Relaxed structures: amorphous Si12Ge8Te80

A learned potential made each cell by melting and quenching, and DFT then relaxed it at 0 K.

A cell of the glass, with its volume free (8 Ge, 12 Si and 80 Te atoms), relaxed in r2SCAN+rVV10:
100
Lattice="15.2596 0 0 0 15.2596 0 0 0 15.2596" pbc="T T T"
Te 3.461 13.626 0.115
Te 6.72 2.518 0.205
Si 5.139 10.015 0.213
Te 13.793 3.037 0.293
Te 11.061 9.284 0.471
Te 10.567 1.035 0.824
Ge 10.555 6.795 0.957
Te 15.079 14.488 1.353
Te 0.495 4.641 1.46
Te 13.264 12.39 1.492
Ge 8.863 10.457 1.624
Te 1.767 8.37 1.809
Si 9.532 14.235 1.85
Te 8.061 6.378 1.932
Te 3.165 1.081 2.236
Te 5.044 11.178 2.421
Te 12.226 5.618 2.525
Te 7.213 14.634 2.833
Te 8.806 3.721 2.875
Te 1.073 2.756 3.384
Ge 3.482 9.428 3.473
Te 0.084 11.664 3.456
Te 10.706 13.373 3.927
Te 2.95 5.335 4.203
Te 3.119 14.4 4.23
Te 12.122 1.677 4.355
Te 8.377 7.863 4.366
Si 12.29 7.177 4.496
Te 4.901 7.401 4.453
Te 10.83 9.24 4.52
Te 14.652 7.963 4.657
Te 14.217 15.212 4.716
Si 8.388 13.812 4.931
Te 2.472 10.912 5.341
Te 8.433 4.136 5.535
Te 13.848 10.547 5.524
Te 13.602 3.672 5.634
Te 7.212 11.679 5.589
Te 5.823 3.056 5.702
Te 5.038 14.978 6.282
Te 11.684 5.583 6.425
Te 9.264 0.132 6.712
Si 2.496 4.881 6.68
Te 13.433 13.516 6.756
Te 3.498 8.637 7.028
Te 2.556 2.37 7.053
Te 1.063 13.448 7.417
Te 7.527 8.526 7.584
Te 0.412 5.837 7.761
Si 8.043 11.015 7.868
Ge 6.402 2.749 8.233
Te 4.301 5.993 8.17
Te 10.03 7.523 8.241
Te 10.444 11.653 8.246
Te 4.008 13.232 8.159
Te 14.711 2.014 8.645
Te 13.652 9.091 8.624
Te 7.376 0.336 8.711
Te 7.945 4.776 8.866
Te 10.456 3.177 9
Te 12.19 0.658 9.192
Si 11.313 9.494 9.259
Si 2.105 6.637 9.449
Te 4.061 2.779 9.483
Te 2.125 9.153 9.488
Te 6.568 11.737 9.805
Ge 0.609 13.745 9.955
Te 12.218 5.232 10.13
Te 0.889 0.956 10.763
Te 13.706 12.576 10.887
Te 5.081 8.086 11.21
Te 2.326 12.442 11.435
Te 7.871 7.76 11.473
Te 13.799 7.871 11.484
Te 11.195 0.153 11.707
Te 1.917 5.431 11.655
Te 5.897 4.092 11.823
Te 11.293 9.3 11.8
Te 8.197 10.476 11.779
Te 9.38 2.294 11.976
Te 13.465 3.601 11.952
Te 5.492 0.192 12.125
Si 4.289 6 12.419
Ge 0.114 12.561 12.93
Te 1.835 9.081 13.199
Ge 2.774 15.1 13.191
Si 5.154 2.293 13.516
Te 4.832 11.838 13.729
Te 7.498 14.044 13.831
Te 15.008 15.031 13.906
Si 12.782 4.817 14.017
Te 2.758 2.423 14.232
Te 10.272 5.091 14.227
Ge 8.646 1.15 14.26
Te 13.951 6.994 14.334
Te 0.024 10.668 14.707
Te 4.389 6.143 14.923
Si 3.361 8.475 15.129
Te 7.395 9.012 15.112
Te 9.74 12.561 15.228

A cell of the glass, with its volume free (8 Ge, 12 Si and 80 Te atoms), relaxed in r2SCAN+rVV10:
100
Lattice="15.2537 0 0 0 15.2537 0 0 0 15.2537" pbc="T T T"
Te 7.926 13.383 0.487
Te 12.59 3.644 0.704
Te 4.72 5.807 0.704
Si 12.635 10.508 0.763
Ge 14.908 0.675 1.051
Ge 7.174 6.77 1.106
Te 12.114 8.042 1.147
Te 8.756 2.503 1.162
Te 1.775 14.384 1.201
Te 7.04 9.34 1.445
Te 5.763 14.95 1.398
Te 3.794 2.218 1.541
Te 14.683 7.078 1.495
Te 3.173 7.971 1.487
Te 12.75 14.534 1.537
Te 10.312 11.27 1.608
Te 1.601 3.934 1.778
Te 14.841 11.112 1.859
Te 10.827 4.274 2.879
Te 9.646 15.249 2.989
Te 15.1 2.294 3.127
Te 5.55 3.687 3.174
Te 14.986 8.92 3.534
Si 7.157 15.103 3.538
Te 7.859 6.087 3.583
Si 1.759 13.962 3.706
Te 9.227 8.52 3.897
Te 10.57 12.698 4
Te 2.83 11.678 4.083
Te 12.198 6.066 4.601
Te 6.919 12.88 4.708
Te 14.731 14.296 4.749
Te 3.514 0.129 4.878
Te 6.581 1.811 5.026
Te 12.004 1.895 5.332
Te 5.858 9.65 5.38
Si 4.479 13.091 5.417
Te 2.176 3.248 5.621
Te 1.058 5.763 5.745
Te 4.799 6.216 6.042
Te 14.98 11.814 6.222
Ge 13.841 5.1 6.377
Te 9.862 8.423 6.568
Te 11.667 14.742 6.648
Te 9.636 4.073 7.008
Si 13.61 2.799 7.113
Si 4.691 8.415 7.264
Ge 7.729 9.904 7.282
Te 0.683 1.983 7.593
Te 2.326 9.35 7.574
Te 12.66 11.547 7.611
Te 4.614 3.958 7.747
Te 4.385 12.482 7.878
Te 13.44 7.024 8.117
Te 8.794 12.1 8.172
Te 8.079 6.109 8.297
Te 6.165 14.548 8.35
Te 8.672 2.119 8.708
Ge 10.895 0.768 8.824
Te 0.742 13.404 9.025
Te 4.196 1.103 9.105
Te 6.248 8.891 9.214
Te 12.829 2.428 9.482
Te 1.68 5.203 9.586
Te 11.029 8.952 9.792
Te 6.392 4.676 9.969
Te 13.128 13.15 10.023
Si 2.206 9.013 10.084
Si 14.824 6.542 10.171
Te 10.446 14.196 10.578
Te 10.223 6.464 10.711
Te 3.494 6.95 10.728
Te 9.07 10.725 10.778
Te 1.016 0.138 10.971
Te 15.118 8.92 10.995
Te 3.124 11.024 11.28
Ge 4.618 1.023 11.711
Te 6.596 12.923 11.72
Te 14.002 5.093 12.052
Te 7.041 0.351 12.421
Te 10.176 2.881 12.465
Te 4.112 3.435 12.545
Ge 8.185 4.711 12.626
Ge 13.935 14.905 12.564
Te 2.981 14.5 12.709
Te 11.948 6.68 12.976
Te 5.822 8.323 12.987
Si 3.776 9.8 13.401
Te 9.718 9.453 13.524
Te 12.701 11.267 13.581
Te 15.067 12.727 13.685
Te 14.944 1.795 13.986
Te 6.424 3.302 14.133
Si 6.549 12.032 14.102
Si 7.386 9.845 14.252
Te 1.847 8.472 14.366
Te 11.404 15.093 14.436
Te 9.173 5.893 14.842
Si 10.738 2.297 14.859
Te 4.226 11.686 15.041

A cell of the glass, with its volume free (8 Ge, 12 Si and 80 Te atoms), relaxed in r2SCAN+rVV10:
100
Lattice="15.3463 0 0 0 15.3463 0 0 0 15.3463" pbc="T T T"
Te 11.266 8.729 0.396
Te 3.695 8.033 0.562
Si 8.291 14.194 0.772
Te 14.184 14.257 0.821
Te 1.585 13.655 1.044
Te 11.604 5.292 1.331
Te 15.233 10.221 1.434
Te 1.831 2.787 1.589
Te 8.349 11.868 1.761
Te 3.213 0.508 1.994
Si 8.45 4.051 2.014
Te 6.513 2.415 2.105
Te 10.617 2.749 2.067
Ge 1.54 8.322 2.132
Te 0.179 6.096 2.259
Te 8.408 0.477 2.799
Te 6.082 8.864 2.875
Te 4.349 5.348 2.951
Ge 13.89 0.321 3.31
Te 4.198 12.438 3.274
Te 10.825 9.018 3.491
Ge 10.906 6.397 3.614
Te 12.157 12.149 3.551
Ge 6.781 12.334 3.804
Te 13.861 2.811 3.934
Te 11.514 14.779 3.912
Te 8.415 5.586 4.036
Si 4.433 7.5 4.208
Te 0.443 14.222 4.339
Te 2.335 8.911 4.517
Ge 1.153 2.795 4.721
Te 4.36 3.129 5.217
Te 7.123 10.126 5.154
Te 7.673 14.211 5.386
Te 12.638 5.791 5.507
Te 1.052 5.362 5.665
Te 3.686 13.728 5.698
Te 14.326 9.659 5.992
Te 7.66 2.849 6.056
Te 10.196 8.983 6.277
Te 12.837 11.948 6.289
Te 10.432 2.768 6.463
Si 3.413 5.067 6.568
Te 5.023 7.052 6.625
Si 12.482 8.016 6.7
Te 14.853 14.691 6.841
Te 0.976 1.718 7.312
Te 3.843 1.438 7.639
Te 7.244 12.458 7.609
Te 4.002 11.89 7.75
Te 10.575 14.66 7.918
Te 9.624 5.925 8.43
Te 6.804 2.138 8.525
Te 1.363 11.34 8.649
Si 10.873 1.698 8.705
Te 13.273 2.477 8.867
Te 3.351 4.347 8.998
Te 13.331 7.608 9.061
Te 7.449 14.532 9.516
Te 13.217 11.649 9.631
Te 3.201 7.153 9.716
Te 7.561 9.244 9.768
Si 11.585 6.027 10.027
Te 1.291 13.79 9.972
Te 10.769 12.897 10.128
Si 8.51 6.99 10.43
Te 4.811 14.414 10.48
Te 9.518 2.578 10.658
Si 12.787 4.101 10.745
Te 6.703 5.306 10.792
Te 1.332 1.636 11.33
Te 15.009 5.227 11.33
Si 14.597 13.046 11.263
Te 5.303 1.504 11.811
Te 13.039 14.889 12.017
Te 10.437 6.968 12.083
Ge 6.428 9.93 12.057
Te 3.87 10.65 12.236
Te 3.132 6.697 12.419
Te 10.173 10.819 12.548
Te 11.633 2.857 12.628
Te 13.782 9.522 12.669
Te 7.731 12.09 12.747
Te 7.753 0.755 12.946
Si 0.596 3.457 12.887
Si 5.639 6.233 12.872
Te 0.229 11.591 13.091
Te 1.905 15.299 13.542
Te 7.04 8.123 13.842
Ge 14.688 0.255 13.918
Te 2.502 4.123 14.453
Te 5.848 4.313 14.527
Te 14.138 2.757 14.561
Te 10.315 14.589 14.689
Te 15.029 6.469 14.916
Te 6.176 14.792 14.89
Te 4.019 10.674 14.962
Te 11.053 11.641 15.05
Te 8.515 5.151 15.102
Ge 13.806 8.736 15.17

A cell of the glass, with its volume free (8 Ge, 12 Si and 80 Te atoms), relaxed in r2SCAN+rVV10:
100
Lattice="15.3077 0 0 0 15.3077 0 0 0 15.3077" pbc="T T T"
Te 2.479 1.324 0.222
Te 6.852 7.112 0.61
Te 5.832 3.498 0.708
Te 3.529 11.897 0.689
Te 0.685 14.623 0.879
Te 10.791 6.296 1.035
Si 14.304 7.206 1.36
Te 14.213 11.606 1.384
Te 14.314 4.699 1.526
Te 13.558 1.005 1.602
Te 9.589 0.723 1.864
Te 1.202 8.161 2.134
Si 8.547 6.196 2.243
Te 11.341 2.633 2.736
Te 7.71 3.856 2.727
Te 3.41 1.903 2.821
Te 8.673 12.533 2.835
Te 2.841 4.57 2.886
Te 12.321 7.742 2.938
Te 10.448 10.315 2.953
Si 4.457 11.641 3.052
Te 4.697 7.76 3.301
Te 6.324 9.995 3.538
Ge 12.712 11.514 3.557
Ge 0.363 4.438 3.762
Te 5.209 13.984 3.754
Si 10.039 14.415 3.767
Te 8.96 7.317 4.51
Te 14.725 2.143 4.6
Te 2.581 11.243 4.705
Te 12.288 13.816 4.696
Te 14.133 9.781 4.986
Te 9.256 0.724 5.547
Te 15.247 6.227 5.613
Te 3.326 7.532 5.675
Si 3.738 13.289 5.71
Te 5.864 1.487 5.865
Te 12.523 5.66 5.917
Te 9.13 5.014 6.104
Te 1.858 14.873 6.105
Te 4.618 5.116 6.367
Te 3.269 2.051 6.596
Te 7.49 12.388 6.704
Te 10.662 10.255 7.068
Te 14.823 12.551 7.06
Te 14.898 2.487 7.316
Ge 13.24 10.457 7.402
Te 6.843 8.361 7.498
Si 8.582 14.548 7.496
Si 12.932 4.042 7.805
Te 5.059 12.908 7.867
Ge 8.178 6.236 8.238
Te 10.787 2.943 8.463
Te 1.241 7.905 8.555
Te 7.174 0.96 8.723
Te 10.683 14.01 8.762
Si 4.654 5.634 8.86
Te 3.34 9.734 8.904
Si 5.091 7.928 9.279
Ge 10.316 11.512 9.322
Te 14.645 13.884 9.493
Te 14.18 9.27 9.563
Te 6.797 4.542 9.667
Te 10.117 7.132 9.742
Te 3.608 0.229 9.751
Te 13.824 5.316 9.818
Te 2.674 4.574 9.989
Te 7.981 11.032 10.412
Te 1.318 12.237 10.447
Te 1.095 1.055 10.486
Te 12.296 1.409 10.483
Te 12.176 11.05 11.013
Ge 8.469 8.562 11.204
Te 8.435 0.737 11.36
Si 12.88 3.678 11.465
Te 1.953 6.753 11.57
Te 5.966 7.972 11.656
Te 4.702 13.979 11.815
Te 10.63 4.525 12.289
Te 4.923 2.687 12.403
Si 6.258 0.529 12.545
Te 13.498 15.168 12.901
Ge 0.892 0.246 13.082
Te 9.315 12.371 13.083
Te 1.139 12.873 13.124
Te 14.572 3.702 13.325
Te 9.773 8.034 13.383
Te 6.903 4.238 13.505
Te 0.502 9.239 13.5
Te 2.74 5.819 14.224
Te 10.506 2.642 14.343
Te 13.546 7.851 14.321
Te 6.798 12.601 14.349
Ge 13.041 1.902 14.475
Te 4.141 9.518 14.753
Te 12.107 11.127 15.01
Te 6.673 15.289 14.986
Si 2.098 8.077 15.065
Te 10.888 13.618 15.125
Te 8.21 9.406 15.168

A cell of the glass, with its volume free (8 Ge, 12 Si and 80 Te atoms), relaxed in r2SCAN+rVV10:
100
Lattice="15.2625 0 0 0 15.2625 0 0 0 15.2625" pbc="T T T"
Te 0.259 4.002 0.04
Te 5.943 10.237 0.201
Te 6.361 13.415 0.201
Te 9.263 7.05 0.645
Si 11.537 8.221 0.644
Te 9.197 12.453 1.094
Te 11.257 0.36 1.379
Te 1.447 7.662 1.706
Te 12.01 11.949 1.693
Te 1.604 13.55 1.793
Ge 2.679 0.638 2.036
Te 5.261 6.154 2.388
Te 13.905 1.43 2.727
Te 8.211 3.717 2.705
Te 7.971 10.568 2.851
Te 8.903 14.962 2.88
Si 10.232 6.65 2.98
Te 11.789 8.672 3.128
Te 3.174 4.092 3.184
Si 3.371 7.646 3.259
Te 4.959 0.77 3.404
Te 11.427 4.426 3.367
Te 14.068 5.345 3.438
Te 5.9 13.354 3.378
Te 4.063 10.032 3.62
Te 1.262 1.925 3.867
Te 15.183 10.864 4.03
Si 0.604 13.295 4.093
Ge 6.984 5.401 4.277
Ge 13.982 14.792 4.564
Te 8.647 1.872 4.778
Te 8.609 7.351 4.798
Te 11.66 13.51 4.836
Te 2.497 6.096 5.251
Te 8.98 11.228 5.365
Te 13.82 7.087 5.541
Te 2.52 13.6 5.695
Ge 6.956 12.803 5.844
Te 6.042 3.921 6.227
Ge 4.249 9.754 6.218
Ge 0.28 10.491 6.58
Te 14.54 0.625 6.907
Si 4.51 5.767 6.982
Te 5.886 7.884 7.016
Te 2.08 8.619 7.237
Te 7.949 14.861 7.153
Te 5.067 0.855 7.438
Te 12.282 12.564 7.401
Te 9.485 4.245 7.546
Te 13.12 9.975 7.485
Te 12.214 3.75 7.614
Te 5.263 11.772 7.565
Te 11.931 1.011 7.652
Te 2.497 2.212 7.713
Te 15.157 5.877 7.755
Te 1.191 12.559 7.869
Te 10.376 8.3 9.346
Te 3.921 5.59 9.426
Ge 9.88 5.788 9.645
Te 4.575 14.698 9.735
Te 8.942 14.232 9.835
Si 3.142 3.177 9.926
Te 13.815 6.999 9.966
Te 7.673 8.357 10.088
Te 8.515 11.493 10.133
Te 0.528 9.79 10.585
Te 12.116 4.845 10.738
Te 4.586 10.001 10.807
Te 0.829 15.097 10.768
Te 4.814 1.813 11.315
Te 9.24 2.803 11.307
Te 13.002 12.346 11.277
Te 8.02 5.615 11.398
Te 1.273 3.831 11.541
Te 12.77 1.522 11.714
Si 6.57 11.306 11.795
Te 1.521 7.751 12.267
Si 15.212 11.592 12.341
Te 1.98 13.162 12.383
Te 11.92 7.361 12.527
Si 12.368 14.449 12.601
Te 5.937 13.588 12.655
Si 14.942 0.782 12.79
Te 4.594 4.592 12.949
Si 3.481 9.163 12.958
Te 9.86 14.222 12.994
Ge 9.234 1.527 13.538
Te 7.895 10.043 13.508
Si 1.16 2.362 13.678
Te 5.073 7.647 14.195
Te 13.979 14.465 14.542
Te 6.773 4.125 14.553
Te 11.892 10.403 14.622
Te 15.197 10.443 14.614
Te 2.727 10.939 14.63
Te 3.245 1.262 14.74
Te 6.89 1.343 14.756
Te 2.639 5.818 14.949
Te 13.207 6.61 14.914
Te 10.839 2.696 15.258

A cell of the glass, with its volume free (8 Ge, 12 Si and 80 Te atoms), relaxed in r2SCAN+rVV10:
100
Lattice="15.4085 0 0 0 15.4085 0 0 0 15.4085" pbc="T T T"
Te 15.026 1.106 0.253
Te 13.022 9.398 0.255
Te 2.304 2.512 0.387
Te 0.024 12.405 0.363
Te 6.41 10.876 0.535
Te 8.655 4.901 0.721
Te 11.313 7.187 0.655
Si 8.716 2.375 0.935
Ge 4.076 11.89 1.12
Te 0.885 9.162 1.38
Te 1.206 6.393 1.479
Si 6.466 14.95 1.481
Te 12.614 12.796 1.764
Te 6.389 1.997 1.914
Te 8.661 13.941 2.283
Te 9.644 9.925 2.505
Te 10.559 1.668 2.616
Ge 12.238 10.253 2.612
Te 3.179 10.09 2.769
Te 4.514 13.963 2.803
Te 1.045 14.225 2.934
Te 5.074 6.487 2.974
Te 14.37 3.118 3.209
Te 11.724 4.111 3.276
Te 8.63 4.628 3.55
Te 13.736 14.446 3.586
Te 2.078 4.189 4.097
Te 7.475 7.047 4.211
Te 6.034 11.707 4.469
Te 14.589 6.928 4.68
Ge 12.914 8.901 4.715
Si 4.288 5.09 4.899
Te 8.449 15.003 4.851
Si 9.714 10.105 5.041
Te 1.432 0.544 5.102
Te 11.086 12.192 5.636
Te 5.782 3.21 5.65
Si 14.332 3.281 5.724
Te 1.829 9.673 5.833
Te 10.783 8.013 5.935
Te 13.682 11.1 5.99
Te 7.437 9.889 6.1
Si 6.673 13.589 6.069
Te 13.167 1.219 6.63
Te 13.1 5.364 6.612
Te 0.907 13.733 6.726
Te 1.206 3.562 6.83
Te 4.976 15.319 6.823
Te 4.006 6.339 7.056
Te 9.296 2.225 7.272
Te 3.02 11.498 7.614
Te 0.366 8.295 7.805
Si 5.016 4.152 7.903
Te 7.325 12.551 8.292
Te 11.852 2.884 8.45
Ge 5.809 14.541 9.129
Te 14.496 10.912 9.153
Te 1.486 14.893 9.164
Te 3.658 2.57 9.34
Te 6.948 4.908 9.301
Te 4.275 9.599 9.291
Te 15.021 2.79 9.409
Si 8.15 2.692 9.472
Ge 2.008 8.49 9.843
Te 7.815 8.564 9.787
Te 10.813 12.94 10.062
Te 13.53 13.497 10.13
Te 3.633 13.42 10.201
Te 13.807 6.711 10.253
Te 10.378 7.66 10.274
Te 2.661 6.054 10.479
Te 7.174 0.723 10.743
Ge 0.285 4.944 10.678
Te 9.998 3.326 11.141
Te 0.658 10.115 11.506
Te 6.229 11.678 11.974
Te 10.449 11.142 12.075
Te 12.944 1.477 12.214
Te 4.394 3.336 12.233
Te 5.132 7.467 12.205
Ge 7.103 9.208 12.224
Te 1.642 0.483 12.287
Si 9.856 6.798 12.582
Te 14.211 8.139 12.585
Te 8.261 4.846 12.738
Te 14.293 13.063 13.179
Si 2.187 2.696 13.287
Te 0.376 4.548 13.317
Si 14.792 0.19 13.352
Te 12.038 5.963 13.64
Te 3.216 8.539 13.941
Te 8.868 8.565 14.113
Si 7.185 12.484 14.148
Te 9.721 12.772 14.203
Te 9.137 1.037 14.29
Te 5.969 14.687 14.427
Te 2.638 12.519 14.518
Ge 2.452 6.132 14.617
Te 11.896 1.567 14.855
Te 4.49 4.537 15.065
